Relaxed crystal structures

Y3C2 (P-3m1), relaxed in vdW-DF-cx:
{"group": "P-3m1", "cell": {"a": 3.597, "c": 9.06}, "sites": [["Y", "1a", 0, 0, 0], ["Y", "2d", "1/3", "2/3", 0.3014], ["C", "2d", "1/3", "2/3", 0.8257]]}

Y4N3 (R-3m), relaxed in vdW-DF-cx:
{"group": "R-3m", "cell": {"a": 3.466, "c": 34.261}, "sites": [["Y", "6c", 0, 0, 0.1192], ["Y", "6c", 0, 0, 0.3727], ["N", "3a", 0, 0, 0], ["N", "6c", 0, 0, 0.2493]]}

Hf3Se2 (P63/mmc), relaxed in vdW-DF-cx:
{"group": "P6_3/mmc", "cell": {"a": 3.43, "c": 19.455}, "sites": [["Hf", "2c", "1/3", "2/3", 0.25], ["Hf", "4f", "1/3", "2/3", 0.0585], ["Se", "4e", 0, 0, 0.1556]]}

Y2N (R-3m), relaxed in vdW-DF-cx:
{"group": "R-3m", "cell": {"a": 3.48, "c": 17.537}, "sites": [["Y", "6c", 0, 0, 0.2576], ["N", "3a", 0, 0, 0]]}

Y2N (P-3m1), relaxed in vdW-DF-cx:
{"group": "P-3m1", "cell": {"a": 3.473, "c": 5.919}, "sites": [["Y", "2d", "1/3", "2/3", 0.2234], ["N", "1a", 0, 0, 0]]}
